Relaxed point defects in Lu2Cr3O12 (Fddd)

Each is one defect in a periodic cell, named by the atoms that it adds and removes. Nearby atoms may have rearranged, and its site needn't be the most stable one. Unless it was free, the lattice is the bulk crystal's, which may come from another functional.

One interstitial Ag atom (AgCr18Lu12O72, net moment 0.8 μB), relaxed in r2SCAN with the lattice free:
103
Lattice="-9.9413 0.0001 -0.0001 4.9707 0 -9.2118 -14.912 -14.9038 0" pbc="T T T"
Cr -9.938 -10.015 -9.2
Lu -4.984 -9.896 -9.167
Lu -9.901 -5.042 -9.167
Cr -4.947 -4.923 -9.2
Cr 0.014 -0.017 -9.196
O -18.271 -13.282 -8.669
O -16.462 -11.47 -8.716
O -8.364 -3.468 -8.716
O -6.555 -1.656 -8.669
O -13.367 -8.424 -8.527
O -11.459 -6.514 -8.527
O -13.95 -13.962 -8.268
O -0.935 -0.976 -8.268
O -9.064 -9.119 -8.19
O -5.821 -5.819 -8.19
O -10.875 -10.915 -8.148
O -4.01 -4.023 -8.148
Lu -12.414 -12.534 -7.66
Cr -17.391 -12.386 -7.66
Cr -7.435 -2.552 -7.659
Lu -2.47 -2.404 -7.66
Cr -12.413 -7.469 -7.574
O -13.974 -10.949 -7.175
O -0.911 -3.99 -7.175
O -5.845 -9.138 -7.127
O -9.04 -5.8 -7.127
O -10.879 -13.965 -7.049
O -4.006 -0.974 -7.049
O -11.461 -8.424 -6.662
O -3.423 -6.514 -6.661
O -16.51 -13.281 -6.649
O -8.377 -11.465 -6.612
O -6.508 -3.474 -6.612
O 1.625 -1.658 -6.649
Cr -14.898 -10.037 -6.122
Lu -9.928 -9.907 -6.122
Lu -4.957 -5.031 -6.122
Cr -9.928 -4.902 -6.122
Cr -4.957 -0.017 -6.122
O -13.287 -13.281 -5.595
O -11.478 -11.465 -5.632
O -8.394 -8.424 -5.582
O -6.491 -6.514 -5.582
O -3.407 -3.474 -5.632
O -1.598 -1.658 -5.595
O -18.918 -13.964 -5.194
O -5.908 -0.974 -5.194
O -15.823 -10.949 -5.069
O -14.011 -9.138 -5.116
O -10.816 -5.8 -5.116
O -9.003 -3.989 -5.069
Cr -7.442 -7.469 -4.67
Lu -17.382 -12.534 -4.584
Cr -12.406 -12.386 -4.584
Cr -2.479 -2.552 -4.584
Lu -7.444 -2.404 -4.584
O -8.981 -10.915 -4.096
O -10.792 -9.119 -4.054
O -4.093 -5.819 -4.054
O -5.904 -4.023 -4.096
O -15.847 -13.962 -3.975
O 0.962 -0.976 -3.975
O -6.489 -8.424 -3.716
O -8.396 -6.514 -3.716
O -11.526 -13.282 -3.575
O -3.359 -1.656 -3.575
O -13.335 -11.47 -3.527
O -11.492 -3.468 -3.527
Lu -14.871 -9.896 -3.076
Lu -9.955 -5.042 -3.076
Cr -9.918 -10.015 -3.043
Cr -4.967 -4.923 -3.043
Cr 0.013 -0.017 -3.048
O -16.45 -11.447 -2.56
O -8.376 -3.491 -2.56
O -18.261 -13.262 -2.529
O -6.565 -1.676 -2.529
O -13.368 -8.426 -2.442
O -11.458 -6.512 -2.442
O -13.944 -13.969 -2.121
O -0.941 -0.969 -2.12
O -10.853 -10.935 -2.012
O -9.041 -9.11 -1.993
O -5.844 -5.829 -1.993
O -4.032 -4.003 -2.012
Lu -12.413 -12.532 -1.516
Cr -17.384 -12.364 -1.516
Cr -12.413 -7.469 -1.516
Ag -7.443 -7.469 -1.516
Cr -7.442 -2.574 -1.516
Lu -2.472 -2.407 -1.516
O -13.973 -10.935 -1.02
O -15.786 -9.11 -1.039
O -9.041 -5.829 -1.039
O -10.853 -4.003 -1.02
O -20.823 -13.969 -0.911
O -4.003 -0.969 -0.911
O -11.458 -8.426 -0.589
O -13.368 -6.512 -0.589
O -16.506 -13.262 -0.503
O -18.318 -11.447 -0.472
O -6.508 -3.491 -0.471
O -8.32 -1.676 -0.503
